Relaxed structures: P6/mmm YSi2(10-10) on I-43d Y2C3(100)

4 cells of YSi2(10-10) on 1 of Y2C3(100), with [1-210] along [001]; the film is strained by +3.4% and +1.1% in the plane and −1.8% along its normal. The learned potential PET-MAD placed the film on the substrate, for up to three pairs of terminations. DFT then relaxed up to 6 Å on each side of the interface, with the rest of the substrate held and the rest of the film rigid, and the same atoms of each slab alone.

The interface (36 C, 32 Si and 40 Y atoms), relaxed in r2SCAN+rVV10:
108
Lattice="8.2206 0 0 0 8.2206 0 0 0 40.32" pbc="T T F"
C 6.581 1.657 7.089
C 5.761 6.549 7.097
C 7.739 2.022 7.432
C 4.598 6.191 7.436
C 2.058 8.212 7.475
Y 7.81 7.745 7.647
Y 4.532 0.466 7.65
C 2.07 0.006 8.772
Y 1.525 2.493 8.813
Y 2.592 5.739 8.823
C 3.798 3.622 9.05
C 0.327 4.603 9.055
C 4.071 2.39 9.4
C 0.041 5.832 9.408
C 6.172 8.219 9.574
Y 6.571 2.431 9.681
Y 5.764 5.786 9.685
C 6.162 0 10.917
Y 3.689 0.425 10.89
Y 0.424 7.795 10.892
C 0.328 2.084 11.023
C 3.777 6.13 11.051
C 1.649 2.013 11.282
C 2.455 6.271 11.281
C 6.17 4.107 11.624
Y 3.683 3.689 11.691
Y 0.426 4.521 11.69
Y 6.578 1.642 12.915
Y 5.753 6.578 12.915
C 6.165 4.11 12.967
C 4.11 0.361 13.328
C 4.11 1.694 13.328
C 0 6.527 13.328
C 0 7.86 13.328
Y 1.663 1.655 13.712
C 2.076 4.118 13.708
Y 2.443 6.566 13.72
Y 4.495 3.734 14.936
Y 7.864 4.509 14.949
C 2.065 4.183 15.074
C 6.533 1.86 15.365
C 7.853 2.086 15.442
C 5.804 6.316 15.417
C 4.502 6.142 15.601
Y 4.535 0.446 15.745
C 2.049 8.176 15.742
Y 7.797 7.795 15.778
Y 1.667 2.388 16.866
Y 2.475 5.728 16.995
C 2.111 8.174 17.088
C 4.124 2.48 17.245
C 0.018 5.791 17.397
C 7.919 4.523 17.516
C 4.462 3.714 17.563
Y 6.628 2.486 17.822
C 6.208 0.036 17.917
Y 5.746 5.77 17.981
Y 3.744 0.513 18.872
Y 0.351 7.803 18.933
C 6.11 0.056 19.234
Si 1.543 2.201 19.776
Si 3.392 6.282 20.409
Si 7.651 2.315 20.727
Si 7.641 5.956 20.792
Si 3.617 2.297 20.998
Y 5.77 0.005 21.644
Y 5.602 4.239 21.912
Y 1.573 4.321 21.889
Y 1.596 0.114 22.028
Si 3.648 6.32 22.772
Si 7.699 6.313 23.033
Si 7.811 2.191 23.097
Si 3.273 2.207 23.301
Si 5.585 2.103 24.021
Si 5.6 6.26 24.039
Si 1.601 6.278 24.063
Y 3.587 0.051 25.28
Y 7.679 0.069 25.291
Y 3.586 4.303 25.29
Y 7.651 4.27 25.295
Si 1.509 2.182 26.351
Si 5.619 2.182 26.351
Si 1.509 6.293 26.351
Si 5.619 6.293 26.351
Si 3.563 2.175 27.478
Si 7.673 2.175 27.478
Si 3.563 6.286 27.478
Si 7.673 6.286 27.478
Y 1.504 0.124 28.59
Y 5.614 0.124 28.59
Y 1.504 4.234 28.59
Y 5.614 4.234 28.59
Si 3.561 2.178 29.782
Si 7.671 2.178 29.782
Si 3.561 6.288 29.782
Si 7.671 6.288 29.782
Si 1.509 2.184 30.947
Si 5.62 2.184 30.947
Si 1.509 6.294 30.947
Si 5.62 6.294 30.947
Y 3.559 0.124 32.14
Y 7.67 0.124 32.14
Y 3.559 4.234 32.14
Y 7.67 4.234 32.14
Si 1.499 2.176 33.217
Si 5.61 2.176 33.217
Si 1.499 6.286 33.217
Si 5.61 6.286 33.217

The strained slab of P6/mmm YSi2(10-10) alone (32 Si and 16 Y atoms), relaxed in r2SCAN+rVV10:
48
Lattice="8.2206 0 0 0 8.2206 0 0 0 25.92" pbc="T T F"
Si 3.562 2.186 6.724
Si 7.673 2.186 6.724
Si 3.562 6.296 6.724
Si 7.673 6.297 6.724
Y 1.508 0.131 7.814
Y 5.618 0.131 7.814
Y 1.508 4.242 7.814
Y 5.619 4.242 7.814
Si 3.563 2.188 8.976
Si 7.673 2.187 8.976
Si 3.563 6.297 8.976
Si 7.673 6.298 8.976
Si 1.508 2.185 10.124
Si 5.618 2.185 10.124
Si 1.508 6.295 10.124
Si 5.618 6.295 10.124
Y 3.562 0.131 11.316
Y 7.672 0.131 11.316
Y 3.562 4.242 11.316
Y 7.673 4.242 11.316
Si 1.51 2.19 12.4
Si 5.62 2.19 12.4
Si 1.51 6.3 12.4
Si 5.62 6.3 12.4
Si 3.564 2.183 13.527
Si 7.674 2.183 13.527
Si 3.564 6.293 13.527
Si 7.674 6.293 13.527
Y 1.504 0.131 14.639
Y 5.614 0.131 14.639
Y 1.504 4.242 14.639
Y 5.614 4.242 14.639
Si 3.562 2.185 15.831
Si 7.672 2.185 15.831
Si 3.562 6.296 15.831
Si 7.672 6.296 15.831
Si 1.51 2.191 16.997
Si 5.62 2.191 16.997
Si 1.51 6.302 16.997
Si 5.62 6.302 16.997
Y 3.56 0.131 18.19
Y 7.67 0.131 18.19
Y 3.56 4.241 18.19
Y 7.67 4.241 18.19
Si 1.5 2.183 19.266
Si 5.61 2.183 19.266
Si 1.5 6.294 19.266
Si 5.61 6.294 19.266

The interface (36 C, 32 Si and 40 Y atoms), relaxed in r2SCAN+rVV10:
108
Lattice="8.2206 0 0 0 8.2206 0 0 0 40.32" pbc="T T F"
C 6.604 1.637 7.135
C 7.754 2.011 7.507
C 2.134 8.033 7.558
Y 4.481 0.628 7.731
Y 7.898 7.802 7.808
C 1.969 0.031 8.845
Y 1.537 2.527 8.906
Y 2.501 5.798 8.995
C 3.807 3.763 9.084
C 0.306 4.609 9.138
C 4.079 2.503 9.398
C 8.166 5.856 9.351
C 5.821 8.176 9.497
Y 6.561 2.359 9.751
Y 5.7 5.741 9.835
C 6.178 8.147 10.819
Y 3.692 0.452 10.927
Y 0.46 7.822 10.983
C 0.32 2.101 11.136
C 3.724 6.129 11.232
C 1.655 2.048 11.345
C 2.398 6.357 11.348
C 6.151 4.168 11.668
Y 0.388 4.523 11.745
Y 3.68 3.676 11.751
Y 6.578 1.642 12.964
C 6.165 4.11 13.015
Y 5.753 6.578 12.964
C 4.11 0.361 13.377
C 4.11 1.694 13.377
C 0 6.527 13.377
C 0 7.86 13.377
C 2.055 4.11 13.738
Y 1.642 1.642 13.789
Y 2.468 6.578 13.789
Y 4.471 3.732 14.97
Y 7.852 4.493 14.97
C 2.052 4.099 15.1
C 6.533 1.82 15.439
C 7.849 2.077 15.442
C 4.493 6.149 15.51
C 5.809 6.378 15.477
Y 4.526 0.451 15.816
Y 7.79 7.768 15.84
C 2.057 8.218 15.775
Y 2.469 5.804 16.922
C 2.085 0.01 17.126
Y 1.596 2.44 17.105
C 4.075 2.514 17.321
C 0.02 5.77 17.378
C 4.471 3.751 17.503
C 7.883 4.526 17.509
Y 6.609 2.423 17.863
Y 5.72 5.764 17.99
C 6.211 0.006 18.169
Y 3.692 0.628 18.998
Y 0.542 7.824 18.991
C 6.084 0.066 19.519
C 0.335 2.138 19.465
C 1.696 1.931 19.636
Si 3.056 5.532 19.706
Si 2.987 3.099 20.576
Si 7.306 3.225 20.558
Si 6.888 7.036 20.838
Si 2.959 7.235 21.369
Y 5.188 1.12 21.886
Y 5.069 5.095 21.903
Y 0.917 5.219 21.945
Y 0.922 1.22 21.954
Si 2.98 3.141 22.942
Si 7.118 3.159 22.898
Si 7.024 7.301 23.116
Si 4.733 7.247 23.98
Si 1.16 7.269 24.005
Si 5.075 3.123 24.062
Si 0.912 3.2 24.073
Y 7.073 1.132 25.281
Y 2.969 1.159 25.27
Y 2.973 5.158 25.277
Y 7.054 5.202 25.279
Si 0.903 3.166 26.344
Si 5.013 3.166 26.344
Si 0.903 7.277 26.344
Si 5.013 7.277 26.344
Si 2.957 3.159 27.471
Si 7.067 3.159 27.471
Si 2.957 7.27 27.471
Si 7.067 7.27 27.471
Y 0.897 1.108 28.583
Y 5.008 1.108 28.583
Y 0.897 5.218 28.583
Y 5.008 5.218 28.583
Si 2.955 3.162 29.775
Si 7.065 3.162 29.775
Si 2.955 7.272 29.775
Si 7.065 7.272 29.775
Si 0.903 3.168 30.94
Si 5.013 3.168 30.94
Si 0.903 7.279 30.94
Si 5.013 7.279 30.94
Y 2.953 1.108 32.133
Y 7.063 1.108 32.133
Y 2.953 5.218 32.133
Y 7.063 5.218 32.133
Si 0.893 3.16 33.21
Si 5.003 3.16 33.21
Si 0.893 7.27 33.21
Si 5.003 7.27 33.21
